Relaxed surfaces of PdTe4 (Pmna)

Miller indices refer to the conventional cell with roughly a = 7.4 Å, b = 7.2 Å, c = 5.5 Å. A slab's termination, or an adsorbate's site, needn't be the most stable one. Unless it was free, the lattice is the bulk crystal's, which may come from another functional.

A (010) slab (4 Pd and 16 Te atoms), relaxed in RPBE:
20
Lattice="5.4518 0 0 0 7.3576 0 0 0 25.4775" pbc="T T F"
Te 1.735 0 5.493
Te 0.99 3.679 5.493
Te 4.089 1.839 6.106
Te 4.089 5.518 6.106
Pd 0 0 7.615
Pd 2.726 3.679 7.615
Te 1.363 1.839 9.124
Te 1.363 5.518 9.124
Te 3.716 0 9.738
Te 4.462 3.679 9.738
Te 1.736 0 15.74
Te 0.99 3.679 15.74
Te 4.089 1.839 16.354
Te 4.089 5.518 16.354
Pd 0 0 17.863
Pd 2.726 3.679 17.863
Te 1.363 1.839 19.372
Te 1.363 5.518 19.372
Te 3.716 0 19.985
Te 4.461 3.679 19.985

A (010) slab with O added as an adsorbate (1 O, 8 Pd and 32 Te atoms), relaxed in RPBE with the first 20 atoms held:
41
Lattice="5.4518 7.3576 0 -5.4518 7.3576 0 0 0 25.4775" pbc="T T F"
Te 0.99 3.679 4.243
Te -3.716 7.358 4.243
Te 1.735 7.358 4.243
Te 0.99 11.036 4.243
Te -1.363 1.839 4.856
Te -1.363 5.518 4.856
Te 4.089 5.518 4.856
Te -1.363 9.197 4.856
Pd 0 0 6.365
Pd -2.726 3.679 6.365
Pd 2.726 3.679 6.365
Pd 0 7.358 6.365
Te 1.363 1.839 7.874
Te -4.089 5.518 7.874
Te 1.363 5.518 7.874
Te 1.363 9.197 7.874
Te -0.99 3.679 8.488
Te -1.736 7.358 8.488
Te 3.716 7.358 8.488
Te -0.99 11.036 8.488
Te 0.956 3.673 14.411
Te 1.769 7.364 14.411
Te -3.766 7.366 14.504
Te 1.039 11.028 14.504
Te -1.363 9.197 14.911
Te -1.47 5.525 15.098
Te -1.257 12.869 15.098
Te -1.363 1.839 15.204
Pd -0.029 7.391 16.456
Pd -2.698 11.004 16.456
Pd 0.001 0.014 16.702
Pd 2.725 11.022 16.702
Te 1.363 5.518 17.86
Te -3.949 9.198 18.062
Te 1.222 9.196 18.062
Te -4.089 5.518 18.208
Te -1.693 7.357 18.633
Te -1.034 11.037 18.633
Te -0.962 3.606 18.83
Te 3.688 7.431 18.83
O -1.363 1.839 19.773

A (010) slab with O added as an adsorbate (1 O, 8 Pd and 32 Te atoms), relaxed in RPBE with the first 20 atoms held:
41
Lattice="5.4518 7.3576 0 -5.4518 7.3576 0 0 0 25.4775" pbc="T T F"
Te 0.99 3.679 4.243
Te -3.716 7.358 4.243
Te 1.735 7.358 4.243
Te 0.99 11.036 4.243
Te -1.363 1.839 4.856
Te -1.363 5.518 4.856
Te 4.089 5.518 4.856
Te -1.363 9.197 4.856
Pd 0 0 6.365
Pd -2.726 3.679 6.365
Pd 2.726 3.679 6.365
Pd 0 7.358 6.365
Te 1.363 1.839 7.874
Te -4.089 5.518 7.874
Te 1.363 5.518 7.874
Te 1.363 9.197 7.874
Te -0.99 3.679 8.488
Te -1.736 7.358 8.488
Te 3.716 7.358 8.488
Te -0.99 11.036 8.488
Te -3.732 7.328 13.839
Te 1.003 11.041 13.837
Te 1.027 3.725 13.947
Te 1.702 7.28 13.946
Te -1.363 9.183 14.355
Te -1.376 5.523 14.521
Te 4.088 9.183 14.473
Te -1.349 12.843 14.523
Pd -5.442 7.357 15.975
Pd -0.055 7.406 16.026
Pd -2.668 10.96 16.028
Pd 2.714 11.012 15.973
Te 1.364 5.502 17.48
Te -4.079 9.168 17.501
Te 1.353 9.2 17.5
Te 1.363 12.863 17.453
Te -1.035 3.711 18.081
Te 3.76 7.297 18.083
Te -1.766 7.368 18.145
Te -0.954 10.998 18.146
O 1.367 5.496 19.342

A (010) slab (8 Pd and 32 Te atoms), relaxed in RPBE with the first 20 atoms held:
40
Lattice="5.4518 7.3576 0 -5.4518 7.3576 0 0 0 25.4775" pbc="T T F"
Te 0.99 3.679 4.243
Te -3.716 7.358 4.243
Te 1.735 7.358 4.243
Te 0.99 11.036 4.243
Te -1.363 1.839 4.856
Te -1.363 5.518 4.856
Te 4.089 5.518 4.856
Te -1.363 9.197 4.856
Pd 0 0 6.365
Pd -2.726 3.679 6.365
Pd 2.726 3.679 6.365
Pd 0 7.358 6.365
Te 1.363 1.839 7.874
Te -4.089 5.518 7.874
Te 1.363 5.518 7.874
Te 1.363 9.197 7.874
Te -0.99 3.679 8.488
Te -1.736 7.358 8.488
Te 3.716 7.358 8.488
Te -0.99 11.036 8.488
Te 0.997 3.68 13.92
Te -3.723 7.359 13.921
Te 1.729 7.357 13.92
Te 0.997 11.035 13.921
Te -1.363 1.839 14.53
Te -1.363 5.518 14.532
Te 4.088 5.519 14.532
Te -1.363 9.197 14.533
Pd 0 0 16.037
Pd -2.726 3.678 16.037
Pd 2.724 3.679 16.038
Pd 0.001 7.357 16.038
Te 1.361 1.84 17.544
Te -4.089 5.518 17.541
Te 1.363 5.518 17.546
Te 1.364 9.197 17.543
Te -0.999 3.68 18.155
Te -1.727 7.358 18.155
Te 3.724 7.356 18.155
Te -1 11.036 18.155

A (010) slab with O2H added as an adsorbate (1 H, 2 O, 8 Pd and 32 Te atoms), relaxed in RPBE with the first 20 atoms held:
43
Lattice="5.4518 7.3576 0 -5.4518 7.3576 0 0 0 25.4775" pbc="T T F"
Te 0.99 3.679 4.243
Te -3.716 7.358 4.243
Te 1.735 7.358 4.243
Te 0.99 11.036 4.243
Te -1.363 1.839 4.856
Te -1.363 5.518 4.856
Te 4.089 5.518 4.856
Te -1.363 9.197 4.856
Pd 0 0 6.365
Pd -2.726 3.679 6.365
Pd 2.726 3.679 6.365
Pd 0 7.358 6.365
Te 1.363 1.839 7.874
Te -4.089 5.518 7.874
Te 1.363 5.518 7.874
Te 1.363 9.197 7.874
Te -0.99 3.679 8.488
Te -1.736 7.358 8.488
Te 3.716 7.358 8.488
Te -0.99 11.036 8.488
Te 1.048 3.687 14.441
Te -3.69 7.33 14.408
Te 1.07 11.003 14.42
Te 1.77 7.291 14.45
Te -1.309 9.168 14.907
Te -1.313 1.813 15.005
Te -1.316 5.514 15.02
Te -1.31 12.826 15.009
Pd -2.649 3.662 16.532
Pd 0.019 7.37 16.531
Pd -2.647 10.969 16.514
Pd 0.025 14.674 16.519
Te 1.426 5.487 17.94
Te -4.029 5.496 17.995
Te -4.026 9.144 18.006
Te 1.418 9.181 18.031
Te -0.919 10.975 18.648
Te -0.931 3.652 18.659
Te 3.767 7.344 18.65
Te -1.717 7.357 18.653
O 1.183 5.256 20.108
O 2.142 5.891 20.989
H 2.799 5.175 21.111
